Relaxed structures: RhSi on InAlP2(110)

The contact is strained to fit the semiconductor's face, in one or more orientations, and the learned potential PET-MAD chose the terminations. DFT then relaxed each cell, with the semiconductor's middle held.

A periodic cell with two interfaces (Al24In29P53Rh48Si41), relaxed in r2SCAN:
195
Lattice="8.0236 0 0 0 11.384 0 -0.4362 -0.0751 39.1611" pbc="T T T"
In 2.006 2.846 0
In 6.018 2.846 0
P 0 4.398 0
P 4.012 4.398 0
In 2.006 8.538 0
In 6.018 8.538 0
P 0 10.09 0
P 4.012 10.09 0
Al 0 0 2.006
Al 4.012 0 2.006
P 2.006 1.294 2.006
P 6.018 1.294 2.006
Al 0 5.692 2.006
Al 4.012 5.692 2.006
P 2.006 6.986 2.006
P 6.018 6.986 2.006
In 2.006 2.846 4.012
In 6.018 2.846 4.012
P 0 4.398 4.012
P 4.012 4.398 4.012
In 2.006 8.538 4.012
In 6.018 8.538 4.012
P 0 10.09 4.012
P 4.012 10.09 4.012
Al 0 0 6.018
Al 4.012 0 6.018
P 2.006 1.294 6.018
P 6.018 1.294 6.018
Al 0 5.692 6.018
Al 4.012 5.692 6.018
P 2.006 6.986 6.018
P 6.018 6.986 6.018
In 6.015 2.833 8.019
P 4.005 4.344 7.966
P 0.013 4.368 8.014
In 6.031 8.532 8.035
In 2.014 8.606 7.98
P -0.021 10.091 8.005
P 4.023 10.094 8.047
In 1.985 2.779 8.118
Al 4.13 5.825 9.785
P 5.874 1.181 9.948
Al 0.199 5.683 9.988
P 2.134 7.08 9.968
Al 7.905 11.315 10.028
P 6.204 7.009 10.059
Al 3.87 11.266 10.143
P 1.892 1.216 10.182
P 4.035 4.648 11.799
In 5.377 2.494 11.998
In 0.993 4.406 12.267
In 5.834 8.249 12.305
P 3.848 10.151 12.336
P 7.803 10.457 12.316
In 2.829 7.694 12.352
In 1.325 1.355 12.743
P 6.514 4.934 13.37
Rh 1.791 10.102 13.565
Rh 4.592 6.206 13.737
Si 6.46 0.381 13.823
Rh 7.195 2.692 13.911
Si 3.566 4.062 13.938
Si 0.919 7.92 14.133
Rh 7.159 9.481 14.431
Rh 4.531 1.962 14.54
Rh 1.82 5.765 14.551
Rh 4.529 10.52 14.63
Rh 7.155 6.603 14.835
Rh 1.838 2.857 14.853
Si 2.735 0.549 15.3
Si 5.319 8.155 15.317
Rh 0.286 0.502 15.495
Si 0.077 4.366 15.527
Rh 2.915 8.21 15.503
Rh 5.616 4.372 15.562
Si 6.39 2.07 16.106
Si 3.712 5.924 16.089
Si 1.048 9.696 16.091
Si 6.355 10.638 16.466
Si 3.679 3.023 16.551
Si 1.014 6.839 16.583
Rh 4.511 0.691 17.075
Si 1.014 2.175 17.141
Rh 7.164 8.362 17.085
Si 3.671 9.794 17.122
Rh 1.844 4.553 17.181
Si 6.339 6.013 17.191
Rh 7.194 3.758 17.837
Rh 4.501 7.574 17.785
Rh 1.837 11.342 17.801
Rh 7.175 0.914 18.166
Rh 4.514 4.704 18.184
Rh 1.822 8.491 18.188
Rh 2.914 2.419 18.799
Si 5.389 2.431 18.834
Rh 0.182 6.249 18.824
Si 2.703 6.235 18.834
Si 0.018 10.029 18.794
Rh 5.565 10.036 18.784
Si 3.697 0.181 19.406
Si 1.024 3.991 19.443
Si 6.35 7.792 19.424
Si 1.007 1.141 19.863
Si 6.365 4.933 19.902
Si 3.688 8.734 19.855
Si 6.364 0.296 20.483
Rh 7.205 2.644 20.521
Si 3.705 4.083 20.492
Rh 4.515 6.441 20.48
Si 0.995 7.875 20.489
Rh 1.832 10.243 20.461
Rh 4.534 1.863 21.127
Rh 1.837 5.647 21.126
Rh 7.186 9.469 21.119
Rh 1.855 2.817 21.469
Rh 7.176 6.614 21.529
Rh 4.514 10.406 21.476
Si 2.717 0.551 22.121
Rh 2.912 8.116 22.094
Rh 0.256 0.567 22.156
Si 0.025 4.331 22.22
Rh 5.586 4.333 22.186
Si 5.362 8.148 22.177
Si 0.998 9.725 22.692
Si 6.383 2.145 22.837
Si 3.672 5.892 22.777
Si 3.712 2.994 23.211
Si 0.965 6.811 23.182
Si 6.351 10.602 23.265
Rh 4.489 0.661 23.786
Rh 1.843 4.465 23.78
Rh 7.081 8.35 23.838
Si 0.998 2.233 23.944
Si 6.328 6.006 23.926
Si 3.742 9.696 23.913
Rh 1.879 0.078 24.46
Rh 4.389 7.489 24.471
Rh 7.204 3.848 24.589
Rh 1.721 8.587 24.571
Rh 7.164 0.954 24.722
Rh 4.468 4.708 24.718
Si 0.038 10.165 25.334
Rh 3.178 2.413 25.505
Si 2.658 6.102 25.482
Rh 0.284 6.278 25.455
Rh 5.541 10.157 25.702
P 3.582 0.226 25.976
In 5.759 2.355 26.541
In 6.079 7.605 26.574
P 3.533 4.404 26.883
P 7.695 4.531 26.881
In 1.569 8.365 27.198
In 1.321 2.701 27.273
P 3.759 9.971 27.377
P 7.361 9.834 27.46
P 5.629 1.394 29.021
P 5.542 6.853 28.996
Al 3.595 5.507 29.066
Al 7.528 5.562 29.082
Al 3.697 0.015 29.239
Al 7.517 -0.029 29.248
P 1.561 1.145 29.218
P 1.574 6.809 29.176
In 5.59 2.79 31.128
P 3.573 4.308 31.133
P 7.587 4.329 31.133
In 5.572 8.405 31.054
In 1.576 8.453 31.122
In 1.557 2.783 31.155
P 3.597 10.003 31.167
P 7.563 9.974 31.178
P 1.57 1.219 33.143
P 5.582 1.219 33.143
Al 3.576 5.617 33.143
Al 7.587 5.617 33.143
P 1.57 6.911 33.143
P 5.582 6.911 33.143
Al 3.576 11.309 33.143
Al 7.587 11.309 33.143
In 1.57 2.771 35.149
In 5.582 2.771 35.149
P 3.576 4.323 35.149
P 7.587 4.323 35.149
In 1.57 8.463 35.149
In 5.582 8.463 35.149
P 3.576 10.015 35.149
P 7.587 10.015 35.149
P 1.57 1.219 37.155
P 5.582 1.219 37.155
Al 3.576 5.617 37.155
Al 7.587 5.617 37.155
P 1.57 6.911 37.155
P 5.582 6.911 37.155
Al 3.576 11.309 37.155
Al 7.587 11.309 37.155

A periodic cell with two interfaces (Al24In28P52Rh49Si41), relaxed in r2SCAN:
194
Lattice="8.0236 0 0 0 11.384 0 3.3602 -5.4232 39.0931" pbc="T T T"
In 2.006 2.846 0
In 6.018 2.846 0
P 0 4.398 0
P 4.012 4.398 0
In 2.006 8.538 0
In 6.018 8.538 0
P 0 10.09 0
P 4.012 10.09 0
Al 4.012 0 2.006
Al 8.024 0 2.006
P 2.006 1.294 2.006
P 6.018 1.294 2.006
Al 4.012 5.692 2.006
Al 8.024 5.692 2.006
P 2.006 6.986 2.006
P 6.018 6.986 2.006
In 2.006 2.846 4.012
In 6.018 2.846 4.012
P 4.012 4.398 4.012
P 8.024 4.398 4.012
In 2.006 8.538 4.012
In 6.018 8.538 4.012
P 4.012 10.09 4.012
P 8.024 10.09 4.012
Al 4.012 0 6.018
Al 8.024 0 6.018
P 2.006 1.294 6.018
P 6.018 1.294 6.018
Al 4.012 5.692 6.018
Al 8.024 5.692 6.018
P 2.006 6.986 6.018
P 6.018 6.986 6.018
In 2.02 2.873 8.015
P 4.033 4.411 8.008
P 8.043 4.409 8.005
In 6.032 8.541 8.038
P 3.983 10.016 7.968
P 8.052 10.054 8.015
In 6.025 2.854 8.06
In 2.011 8.443 8.101
Al 3.972 0.048 9.846
Al 7.953 0.039 9.96
P 1.945 1.296 9.994
P 5.954 1.296 10.042
Al 8.128 5.73 9.975
Al 4.174 5.61 10.056
P 6.106 7.014 10.075
P 2.157 6.979 10.221
P 4.488 3.947 11.831
P 8.044 -1.152 12.031
P 4.181 -0.437 12.199
Rh 5.132 1.699 12.232
In 2.372 2.386 12.28
In 7.916 4.291 12.258
In 2.064 8.645 12.34
In 6.658 7.957 12.386
Rh 6.08 -0.845 13.369
Si 6.936 1.428 13.612
Si 4.098 5.215 13.61
Rh 8.73 6.608 13.569
Rh 8.685 -0.195 14.097
Rh 6.004 3.625 14.145
Rh 3.399 -1.12 14.249
Rh 3.351 7.312 14.257
Rh 8.764 2.665 14.35
Rh 6.026 6.444 14.497
Si 5.135 8.733 14.948
Si 2.486 1.117 14.975
Rh 4.898 1.199 15.049
Si 7.873 4.945 15.035
Rh 7.567 8.744 15.087
Rh 2.321 4.902 15.163
Si 4.139 3.423 15.64
Si 6.869 -0.401 15.695
Si 1.458 7.241 15.672
Si 1.525 -1.366 16.01
Si 6.851 2.488 16.123
Si 4.215 6.277 16.193
Si 4.189 -0.452 16.677
Rh 8.726 1.006 16.676
Si 1.545 3.305 16.734
Si 6.876 7.129 16.737
Rh 3.369 8.674 16.73
Rh 6.069 4.748 16.762
Rh 6.054 -2.03 17.407
Rh 3.373 1.74 17.406
Rh 8.728 5.548 17.401
Rh 6.049 0.802 17.728
Rh 8.725 8.407 17.747
Rh 3.374 4.602 17.783
Rh 2.268 -0.692 18.389
Si 7.85 -0.705 18.408
Si 5.176 3.068 18.406
Rh 7.674 3.057 18.405
Si 2.512 6.903 18.389
Rh 5.002 6.885 18.391
Si 4.182 -2.24 19.009
Si 9.542 1.532 19.019
Si 6.867 5.316 19.02
Si 4.177 0.579 19.469
Si 9.541 4.373 19.464
Si 6.879 8.191 19.455
Si 9.55 -2.343 20.058
Rh 6.042 -0.907 20.07
Si 6.868 1.423 20.074
Rh 3.358 2.871 20.074
Si 4.196 5.231 20.067
Rh 8.719 6.664 20.052
Rh 6.033 3.636 20.712
Rh 3.37 7.461 20.689
Rh 8.71 -0.129 20.77
Rh 3.363 -1.089 21.097
Rh 8.724 2.699 21.092
Rh 6.04 6.514 21.057
Si 5.189 -2.621 21.73
Rh 7.681 -2.6 21.708
Rh 4.978 1.161 21.744
Rh 2.317 4.982 21.747
Si 7.868 4.976 21.678
Si 2.486 1.184 21.796
Si 4.151 3.421 22.343
Si 9.554 7.254 22.319
Si 6.844 -0.39 22.408
Si 6.867 2.428 22.76
Si 4.184 6.294 22.809
Si 9.576 -1.241 22.858
Rh 6.056 4.821 23.296
Rh 3.413 -2.832 23.384
Si 4.178 -0.52 23.49
Rh 8.653 1.024 23.466
Si 9.528 3.359 23.465
Si 6.874 7.196 23.459
Rh 6.055 -2.088 24.029
Rh 3.347 1.792 24.045
Rh 8.711 5.617 24.011
Rh 8.802 -2.941 24.328
Rh 5.99 0.719 24.441
Rh 3.33 4.618 24.425
Si 5.244 3.063 24.741
Si 2.529 6.903 24.909
Rh 7.569 3.238 25.002
Rh 2.276 -0.662 25.13
Si 7.776 -0.732 25.133
Rh 4.976 6.642 25.176
P 6.967 5.464 25.444
P 4.163 0.462 26.006
In 9.5 1.869 26.242
P 4.021 4.913 26.73
In 5.457 -2.784 26.833
Rh 4.459 2.606 26.821
In 9.381 -2.8 26.958
P 3.496 -1.174 27.303
P 7.437 -1.192 27.323
In 6.883 3.726 27.599
P 9.356 1.58 28.912
P 5.308 1.652 28.94
Al 3.469 5.901 28.941
P 9.426 7.091 29.003
P 5.448 7.225 29.045
Al 7.329 0.325 29.127
Al 3.332 0.284 29.176
Al 7.371 5.83 29.212
In 5.366 -2.602 31.043
In 9.367 -2.634 31.002
In 9.434 3.094 31.01
P 3.391 4.67 31.015
P 3.346 -1.065 31.113
P 7.366 -1.036 31.08
In 5.363 3.097 31.051
P 7.405 4.594 31.2
P 5.366 -4.129 33.075
P 9.378 -4.129 33.075
Al 3.36 0.269 33.075
Al 7.372 0.269 33.075
P 5.366 1.563 33.075
P 9.378 1.563 33.075
Al 3.36 5.961 33.075
Al 7.372 5.961 33.075
In 5.366 -2.577 35.081
In 9.378 -2.577 35.081
P 3.36 -1.025 35.081
P 7.372 -1.025 35.081
In 5.366 3.115 35.081
In 9.378 3.115 35.081
P 3.36 4.667 35.081
P 7.372 4.667 35.081
P 5.366 -4.129 37.087
P 9.378 -4.129 37.087
Al 3.36 0.269 37.087
Al 7.372 0.269 37.087
P 5.366 1.563 37.087
P 9.378 1.563 37.087
Al 3.36 5.961 37.087
Al 7.372 5.961 37.087

A periodic cell with two interfaces (Al18In21P39Rh37Si33), relaxed in r2SCAN:
148
Lattice="4.0118 5.692 0 -8.0236 5.692 0 -4.0003 2.9004 40.5193" pbc="T T T"
In -2.006 2.846 0
In 2.006 2.846 0
P -4.012 4.398 0
P 0 4.398 0
In -2.006 8.538 0
P -4.012 10.09 0
Al -4.012 5.692 2.006
Al 0 5.692 2.006
P -6.018 6.986 2.006
P -2.006 6.986 2.006
P 2.006 6.986 2.006
Al -4.012 11.384 2.006
In -2.006 2.846 4.012
P -4.012 4.398 4.012
P 0 4.398 4.012
In -6.018 8.538 4.012
In -2.006 8.538 4.012
P -4.012 10.09 4.012
Al -4.012 5.692 6.018
Al 0 5.692 6.018
P -6.018 6.986 6.018
P -2.006 6.986 6.018
P 2.006 6.986 6.018
Al -4.012 11.384 6.018
In -6.027 8.641 7.929
P -4.026 4.319 7.99
P -0.032 4.426 8.029
P -3.963 10.083 7.991
In -1.982 2.792 8.101
In -2.024 8.46 8.108
Al -4.147 5.661 9.934
P -6.015 7.126 9.911
Al -7.94 5.701 9.972
Al 0.008 5.638 10.095
P -2.069 6.846 10.129
P 2.053 6.91 10.117
P -4.913 4.567 11.934
In -6.043 8.56 11.994
P -3.173 10.229 11.976
P 0.047 4.528 12.174
In -1.49 2.348 12.409
In -2.283 7.55 12.572
Rh -7.519 6.217 13.531
Rh -3.695 3.358 13.582
Rh -4.569 6.104 13.764
Rh -4.242 9.179 13.956
Rh -0.122 5.899 14.141
Si -2.406 5.187 14.321
Si -5.562 11.19 14.407
Si -6.116 7.802 14.587
Si -1.098 7.993 15.047
Si -6.321 5.107 15.212
Si -2.338 2.425 15.269
Si -0.009 4.323 15.838
Si -3.97 7.154 15.837
Rh -8.093 7.715 15.88
Rh -4.055 4.67 16.084
Rh 1.513 6.078 16.543
Rh -2.609 8.903 16.592
Rh -1.427 6.141 16.704
Rh -5.514 8.881 16.705
Si -4.408 10.961 17.357
Rh -2.02 3.266 17.546
Rh -6.225 6.038 17.476
Si -0.318 8.251 17.556
Si -7.343 8.095 18.096
Si -3.215 5.298 18.158
Si -0.295 5.198 18.531
Si -4.333 8.066 18.529
Si -6.095 4.36 19.143
Rh -2 7.678 19.128
Rh -6.01 10.535 19.084
Si -2.011 1.502 19.156
Rh -4.504 6.106 19.912
Rh -3.467 3.287 20.019
Rh -7.478 6.144 20.05
Rh -8.493 8.938 19.956
Rh -0.077 6.1 20.712
Rh -4.112 8.969 20.689
Si -2.333 5.296 20.821
Si -6.351 8.153 20.813
Si -1.266 8.12 21.339
Si -5.302 10.979 21.334
Si -2.329 2.408 21.864
Si -6.331 5.266 21.869
Si -4 7.192 22.305
Si -8.005 10.032 22.358
Rh -4.032 4.844 22.464
Rh -8.061 7.659 22.473
Rh -2.499 8.936 23.133
Rh -1.469 6.096 23.172
Rh -5.491 8.972 23.15
Rh -6.509 11.783 23.159
Rh -2.2 3.244 24.084
Rh -6.108 6.066 24.099
Si -0.395 8.111 24.059
Si -4.418 11.023 24.147
Si -7.293 8.16 24.626
Si -3.331 5.29 24.729
Si -4.341 7.982 24.906
Si -0.508 5.096 25.06
Rh -2.119 7.459 25.55
Si -2.004 9.939 25.62
Rh -6.2 10.242 25.564
Si -6.186 12.829 25.716
Rh -3.91 3.326 26.424
Rh -8.658 8.791 26.423
Rh -7.612 6.165 26.454
Rh -4.466 6.234 26.606
Rh 0.086 6.208 27.013
Rh -4.03 8.997 26.993
Si -6.245 8.133 27.057
In -2.181 4.848 27.899
In -5.686 10.953 28.154
In -5.999 4.917 28.307
P -0.836 7.79 28.286
P -3.115 7.489 28.405
P -8.015 7.618 28.373
P -2.062 4.122 30.399
Al -0.065 8.539 30.531
Al -8.005 8.643 30.519
Al -3.915 8.554 30.497
P -5.936 9.86 30.458
P -1.995 9.929 30.688
In -2.026 5.67 32.43
P -0.015 7.224 32.504
P -8.039 7.33 32.498
P -3.968 7.292 32.512
In -5.994 11.419 32.467
In -6.014 5.853 32.596
Al -4 2.9 34.502
Al -8.012 8.592 34.502
Al -4 8.592 34.502
P -10.018 9.887 34.502
P -6.006 9.887 34.502
P -1.994 9.887 34.502
In -6.006 5.746 36.508
In -1.994 5.746 36.508
P -8.012 7.298 36.508
P -4 7.298 36.508
In -6.006 11.438 36.508
P -8.012 12.99 36.508
Al -4 2.9 38.513
Al -8.012 8.592 38.513
Al -4 8.592 38.513
P -10.018 9.887 38.513
P -6.006 9.887 38.513
P -1.994 9.887 38.513
